Relaxed structures from a DFT study of S on O's site in GeO2 (P3121)

They can include metastable forms, forms that only their symmetry keeps from distorting, and reference structures, such as a clean host or a free molecule. Many lattices were held, and may come from another functional. Learned potentials proposed many of the starting structures, and made any amorphous part.

A supercell with the defect (42 Ge, 83 O and 1 S atoms), relaxed in r2SCAN:
126
Lattice="-2.4936 4.3191 -11.3491 12.4682 -4.3191 0 -9.9746 -8.6383 0" pbc="T T T"
Ge 3.899 -1.933 -11.318
Ge -3.614 2.382 -11.338
O -1.743 -0.39 -10.877
O -9.177 -4.716 -10.849
O -4.242 -4.696 -10.844
O 0.731 -4.738 -10.832
O -6.727 -0.38 -10.846
O 3.263 -0.386 -10.816
O 8.209 -0.392 -10.826
O -3.934 -7.379 -10.073
O 1.245 -7.372 -9.998
O -6.27 -2.986 -9.97
O 3.696 -3.02 -9.956
O -3.771 1.309 -9.959
O 1.206 1.297 -9.965
O -1.265 -2.978 -9.946
Ge -5.25 -4.31 -9.458
Ge -0.274 -4.329 -9.454
Ge 4.737 -4.332 -9.454
Ge -2.738 -0.019 -9.481
Ge 7.085 -0.028 -9.525
Ge -10.158 -4.329 -9.449
Ge 2.242 -0.01 -9.44
O -6.305 -5.613 -8.958
O -1.375 -5.606 -8.981
O 6.104 -1.386 -9.019
O -3.777 -1.33 -8.968
O 1.213 -1.339 -8.954
O 3.702 -5.645 -8.94
O -1.226 2.991 -8.941
O -2.044 -8.195 -8.072
O 0.734 -3.963 -8.061
O 5.729 -3.956 -8.055
O -9.096 -3.945 -8.094
O -4.243 -3.936 -8.069
O -1.72 0.35 -8.099
O 3.222 0.405 -8.045
Ge -6.154 -6.663 -7.559
Ge -1.283 -6.687 -7.599
Ge -3.604 -2.385 -7.573
Ge 1.365 -2.405 -7.566
Ge 6.328 -2.38 -7.586
Ge -1.109 1.899 -7.57
Ge 3.934 -6.693 -7.55
S 0.65 -7.483 -7.076
O -4.498 -6.889 -7.056
O -6.867 -2.603 -7.076
O -1.946 -2.63 -7.076
O 3.024 -2.633 -7.062
O 7.998 -2.58 -7.108
O 0.545 1.68 -7.048
O -6.977 -5.987 -6.164
O -2.022 -5.933 -6.2
O 10.508 -1.824 -6.157
O -4.407 -1.697 -6.168
O 0.537 -1.718 -6.179
O 5.507 -1.691 -6.196
O 3.181 -5.992 -6.114
Ge -8.628 -6.256 -5.655
Ge -3.664 -6.216 -5.668
Ge 6.4 -6.241 -5.668
Ge -1.122 -1.959 -5.678
Ge 8.829 -1.964 -5.69
Ge 3.856 -1.947 -5.675
Ge 1.531 -6.234 -5.54
O -1.738 -9.039 -5.171
O 3.181 -9.029 -5.163
O -4.271 -4.663 -5.153
O 0.824 -4.682 -5.155
O 5.789 -4.679 -5.173
O -1.74 -0.406 -5.17
O 3.227 -0.395 -5.168
O -8.774 -7.313 -4.263
O -3.783 -7.3 -4.295
O 6.186 -7.285 -4.269
O -1.278 -3.03 -4.297
O 3.708 -3.02 -4.293
O 8.643 -3.04 -4.316
O 1.416 -7.165 -4.049
Ge -2.755 -8.626 -3.802
Ge -5.26 -4.289 -3.755
Ge -0.218 -4.32 -3.78
Ge 4.764 -4.323 -3.793
Ge 9.709 -4.327 -3.798
Ge 2.236 0.001 -3.775
Ge 2.303 -8.628 -3.692
O -1.235 -5.66 -3.304
O -6.285 -5.621 -3.277
O 3.747 -5.644 -3.272
O 8.687 -5.648 -3.276
O 1.203 -1.317 -3.269
O 6.152 -1.284 -3.305
O 1.2 -9.9 -3.223
O -6.731 -8.244 -2.393
O -1.761 -8.246 -2.405
O -4.248 -3.925 -2.367
O 0.751 -3.925 -2.372
O 5.752 -3.92 -2.4
O 10.706 -3.92 -2.411
O 3.384 -8.302 -2.349
Ge 1.356 -11.017 -1.875
Ge -6.11 -6.687 -1.893
Ge -1.109 -6.704 -1.898
Ge 3.92 -6.699 -1.88
Ge -3.607 -2.374 -1.876
Ge 1.375 -2.368 -1.872
Ge 6.356 -2.353 -1.928
O 8.036 -2.537 -1.484
O 3.018 -11.265 -1.391
O 0.529 -6.987 -1.356
O -4.45 -6.926 -1.397
O 5.58 -6.903 -1.378
O -1.944 -2.61 -1.387
O 3.038 -2.611 -1.389
O -4.426 -10.359 -0.505
O 0.526 -10.377 -0.468
O -6.945 -6.01 -0.506
O -1.957 -6.001 -0.529
O 3.044 -6.03 -0.514
O 8.049 -6 -0.479
O 0.538 -1.687 -0.487
Ge -1.158 -10.569 -0.036
Ge 3.869 -10.596 -0.009
Ge 1.387 -6.266 -0.008
Ge -3.609 -6.25 -0.013
Ge 3.891 -1.959 -0.001
